Relaxed surfaces of Mg4CdTe5 (P3m1)

Miller indices refer to the conventional cell with roughly a = 4.6 Å, c = 37.7 Å. A slab's termination, or an adsorbate's site, needn't be the most stable one. Unless it was free, the lattice is the bulk crystal's, which may come from another functional.

A (10-10) slab (6 Cd, 24 Mg and 30 Te atoms), relaxed in r2SCAN+rVV10 with the first 20 atoms held:
60
Lattice="4.5697 0 0 0 37.2344 0 0 0 23.614" pbc="T T F"
Te 2.285 4.605 11.147
Mg 2.285 7.399 11.147
Te 2.285 12.015 11.147
Mg 2.285 14.811 11.147
Te 2.285 19.523 11.147
Mg 2.285 22.318 11.147
Te 2.285 27.025 11.147
Mg 2.285 29.818 11.147
Te 2.285 34.428 11.147
Mg 2.285 37.222 11.147
Te 0 0.899 12.467
Mg 0 3.693 12.467
Te 0 8.31 12.467
Mg 0 11.104 12.467
Te 0 15.705 12.467
Cd 0 18.531 12.467
Te 0 23.206 12.467
Cd 0 26.031 12.467
Te 0 30.722 12.467
Mg 0 33.515 12.467
Te 0 19.32 6.92
Te 0 26.779 6.923
Te 0 4.402 7.024
Te 0 11.839 7.025
Te 0 34.202 7.029
Mg 0 6.937 7.822
Mg 0 14.377 7.83
Mg 0 21.837 7.823
Mg 0 29.295 7.819
Mg 0 36.737 7.829
Mg 2.285 3.747 8.44
Mg 2.285 11.177 8.434
Cd 2.285 18.675 8.419
Cd 2.285 26.143 8.43
Mg 2.285 33.548 8.445
Te 2.285 0.88 8.497
Te 2.285 8.308 8.502
Te 2.285 15.744 8.515
Te 2.285 23.209 8.504
Te 2.285 30.675 8.488
Te 0 4.585 15.115
Te 0 11.992 15.12
Te 0 19.505 15.134
Te 0 27.009 15.129
Te 0 34.411 15.114
Mg 0 0.039 15.174
Mg 0 7.446 15.172
Mg 0 14.854 15.163
Mg 0 22.367 15.166
Mg 0 29.872 15.175
Cd 2.285 18.036 15.749
Mg 2.285 3.217 15.795
Mg 2.285 10.616 15.788
Cd 2.285 25.541 15.751
Mg 2.285 33.041 15.795
Te 2.285 0.684 16.595
Te 2.285 8.088 16.595
Te 2.285 15.483 16.598
Te 2.285 22.986 16.6
Te 2.285 30.508 16.595

A (11-20) slab (10 Cd, 40 Mg and 50 Te atoms), relaxed in r2SCAN+rVV10:
100
Lattice="7.9149 0 0 0 37.2344 0 0 0 23.5193" pbc="T T F"
Te 7.743 19.502 6.935
Te 7.74 26.993 6.935
Te 2.786 0.881 7.031
Te 7.769 4.591 7.032
Te 2.786 8.301 7.032
Te 7.77 12.009 7.029
Te 2.783 15.722 7.025
Te 2.78 23.205 7.018
Te 2.784 30.692 7.025
Te 7.768 34.405 7.029
Mg 2.202 3.432 7.729
Mg 0.438 7.143 7.73
Mg 2.201 10.851 7.733
Mg 0.434 14.561 7.729
Cd 2.165 18.299 7.738
Mg 0.434 22.037 7.721
Cd 2.16 25.783 7.733
Mg 0.44 29.526 7.719
Mg 2.199 33.242 7.728
Mg 0.438 36.956 7.729
Mg 3.946 0.084 9.404
Mg 6.61 3.797 9.406
Mg 3.946 7.509 9.407
Mg 6.61 11.222 9.406
Mg 3.944 14.941 9.406
Cd 6.638 18.678 9.374
Mg 3.941 22.438 9.401
Cd 6.638 26.158 9.368
Te 3.946 27.092 9.45
Mg 3.943 29.911 9.401
Mg 6.61 33.606 9.402
Te 6.612 0.975 9.474
Te 3.944 4.687 9.474
Te 6.612 8.399 9.474
Te 3.944 12.115 9.471
Te 6.61 15.816 9.47
Te 3.948 19.616 9.45
Te 6.613 23.295 9.461
Te 6.615 30.782 9.465
Te 3.943 34.496 9.471
Mg 7.914 0.063 11.76
Te 2.659 0.963 11.76
Mg 2.641 3.775 11.76
Te 7.896 4.678 11.76
Mg 0.001 7.49 11.76
Te 2.66 8.394 11.76
Mg 2.642 11.207 11.76
Te 7.895 12.106 11.76
Mg 7.911 14.922 11.76
Te 2.66 15.802 11.76
Cd 2.651 18.649 11.76
Te 7.89 19.61 11.76
Mg 7.911 22.423 11.76
Te 2.662 23.285 11.76
Cd 2.649 26.129 11.76
Te 7.887 27.084 11.76
Mg 0 29.894 11.76
Te 2.662 30.781 11.76
Mg 2.641 33.59 11.76
Te 7.893 34.485 11.76
Te 6.612 0.975 14.045
Te 3.944 4.687 14.045
Te 6.612 8.399 14.045
Te 3.944 12.115 14.049
Te 6.61 15.816 14.049
Te 3.943 34.496 14.048
Mg 3.946 0.084 14.115
Mg 6.61 3.797 14.114
Mg 3.946 7.509 14.112
Mg 6.61 11.222 14.113
Mg 3.944 14.941 14.114
Cd 6.638 18.678 14.146
Te 3.948 19.616 14.069
Mg 3.941 22.438 14.118
Te 6.613 23.295 14.058
Te 3.946 27.092 14.069
Mg 3.943 29.911 14.118
Te 6.615 30.782 14.054
Mg 6.61 33.606 14.118
Cd 6.638 26.158 14.151
Mg 2.202 3.432 15.79
Mg 0.438 7.143 15.79
Mg 2.201 10.851 15.786
Mg 0.434 14.561 15.79
Cd 2.165 18.299 15.781
Mg 0.434 22.037 15.798
Cd 2.16 25.783 15.786
Mg 0.44 29.526 15.8
Mg 2.199 33.242 15.791
Mg 0.438 36.956 15.791
Te 2.786 0.881 16.488
Te 7.769 4.591 16.488
Te 2.786 8.301 16.487
Te 7.77 12.009 16.49
Te 2.783 15.722 16.495
Te 2.78 23.205 16.501
Te 2.784 30.692 16.495
Te 7.768 34.405 16.49
Te 7.743 19.502 16.584
Te 7.74 26.993 16.585

A (11-21) slab (10 Cd, 40 Mg and 50 Te atoms), relaxed in r2SCAN+rVV10 with the first 36 atoms held:
100
Lattice="7.9149 0 0 3.9574 37.3045 0 0 0 25.6096" pbc="T T F"
Mg 2.638 3.406 10.842
Te 7.915 4.316 10.898
Mg 7.915 7.105 11.069
Te 2.638 8.014 11.125
Mg 2.638 10.803 11.296
Te 7.915 11.712 11.352
Mg 7.915 14.503 11.523
Te 2.638 15.396 11.578
Cd 2.638 18.216 11.751
Te 7.915 19.206 11.812
Mg 7.915 21.996 11.983
Te 2.638 22.882 12.037
Cd 10.553 25.703 12.21
Te 7.915 26.694 12.271
Mg 7.915 29.482 12.442
Te 10.553 30.384 12.498
Mg 10.553 33.172 12.669
Te 7.915 34.084 12.725
Mg 7.915 36.872 12.896
Te 6.596 0.478 12.952
Mg 6.596 3.266 13.123
Te 3.957 4.176 13.179
Mg 3.957 6.965 13.35
Te 6.596 7.874 13.406
Mg 6.596 10.663 13.577
Te 3.957 11.572 13.633
Mg 3.957 14.363 13.804
Te 6.596 15.256 13.859
Cd 6.596 18.076 14.032
Te 3.957 19.066 14.092
Mg 3.957 21.856 14.264
Te 6.596 22.742 14.318
Cd 6.596 25.563 14.491
Te 3.957 26.554 14.552
Mg 3.957 29.342 14.723
Te 6.596 30.244 14.778
Te 7.645 19.427 6.987
Te 2.667 22.97 7.345
Te 7.757 26.855 7.423
Te 10.688 30.565 7.744
Mg 8.08 22.012 7.869
Cd 2.187 19.342 7.952
Te 7.765 34.262 7.995
Te 6.734 0.66 8.23
Cd 10.074 25.584 8.183
Mg 8.346 29.364 8.365
Te 3.794 4.339 8.501
Mg 10.119 33.079 8.611
Te 6.748 8.035 8.726
Mg 8.338 36.778 8.848
Te 3.822 11.773 8.968
Mg 6.158 3.17 9.096
Te 6.836 15.348 9.082
Mg 4.392 6.85 9.334
Cd 6.829 18.066 9.435
Mg 6.16 10.54 9.568
Te 4.206 19.373 9.665
Mg 3.94 22.204 9.694
Mg 4.459 14.252 9.834
Te 6.557 23.127 9.809
Cd 6.639 26.003 9.843
Te 3.922 26.826 9.949
Mg 3.914 29.67 10.087
Te 6.605 30.488 10.195
Mg 6.622 33.333 10.327
Te 3.949 34.198 10.436
Mg 11.84 37.03 10.557
Te 2.635 0.588 10.674
Mg 6.613 33.067 15.022
Te 3.947 33.95 14.998
Te 2.651 0.351 15.227
Mg 3.941 36.774 15.252
Mg 2.655 3.179 15.486
Te 7.901 4.059 15.452
Mg 7.888 6.89 15.726
Te 2.645 7.75 15.67
Cd 2.192 17.696 15.814
Mg 2.636 10.582 15.947
Te 7.883 11.434 15.891
Mg 8.374 21.381 15.964
Te 2.587 14.993 16.129
Cd 10.064 25.119 16.167
Mg 7.755 14.253 16.324
Mg 8.345 28.861 16.418
Te 7.716 18.82 16.522
Te 2.813 22.516 16.691
Mg 10.125 32.578 16.662
Mg 8.346 36.306 16.904
Te 7.715 26.273 16.978
Mg 6.168 2.718 17.137
Te 10.7 29.972 17.149
Mg 4.377 6.434 17.375
Te 7.783 33.702 17.433
Mg 6.155 10.158 17.629
Te 6.737 0.114 17.666
Te 3.816 3.822 17.898
Mg 4.485 13.843 17.929
Te 6.727 7.534 18.135
Te 3.777 11.226 18.349
Te 6.652 15.16 18.55

A (01-11) slab (6 Cd, 24 Mg and 30 Te atoms), relaxed in r2SCAN+rVV10 with the first 24 atoms held:
60
Lattice="4.5697 0 0 -2.2848 37.4441 0 0 0 27.1045" pbc="T T F"
Cd 0 26.443 11.251
Te 2.285 12.366 11.421
Te 0 23.633 11.55
Mg 2.285 7.775 11.909
Cd 0 18.985 12.044
Te 2.285 4.997 12.204
Te 0 16.175 12.343
Mg 2.285 0.406 12.692
Mg 0 11.599 12.829
Te 0 35.072 12.987
Te 0 8.821 13.124
Mg 0 30.487 13.475
Mg 0 4.23 13.612
Te 0 27.71 13.77
Te 0 1.452 13.907
Mg 0 23.029 14.267
Mg 2.285 34.303 14.395
Te 0 20.25 14.563
Te 2.285 31.526 14.691
Mg 0 15.565 15.061
Cd 2.285 26.861 15.186
Te 0 12.784 15.356
Te 2.285 24.052 15.485
Mg 0 8.194 15.844
Te 0 11.701 7.334
Mg 0 14.339 7.935
Te 0 4.36 8.119
Te 2.285 15.793 8.365
Mg 0 6.992 8.628
Mg 2.285 11.294 8.788
Te 2.285 34.424 8.916
Te 2.285 8.391 9.197
Mg 2.285 37.048 9.419
Mg 2.285 3.902 9.587
Te 2.285 27.009 9.706
Te 2.285 1.021 9.971
Mg 2.285 29.622 10.232
Mg 0 33.938 10.381
Te 2.285 19.586 10.483
Te 0 31.07 10.757
Mg 2.285 15.189 11.029
Mg 2.285 22.158 11.025
Cd 2.285 18.87 15.456
Mg 2.285 11.441 16.105
Te 0 5.34 16.177
Te 2.285 16.377 16.464
Mg 0 0.88 16.675
Mg 2.285 4.06 16.976
Te 2.285 35.432 16.955
Te 2.285 9.005 17.19
Mg 2.285 31.012 17.448
Te 2.285 28.074 17.786
Mg 0 34.157 17.763
Te 2.285 1.613 18.043
Mg 2.285 23.323 18.152
Te 2.285 20.411 18.371
Cd 0 26.668 18.369
Te 0 31.693 18.826
Cd 0 21.345 19.438
Te 0 24.222 19.66
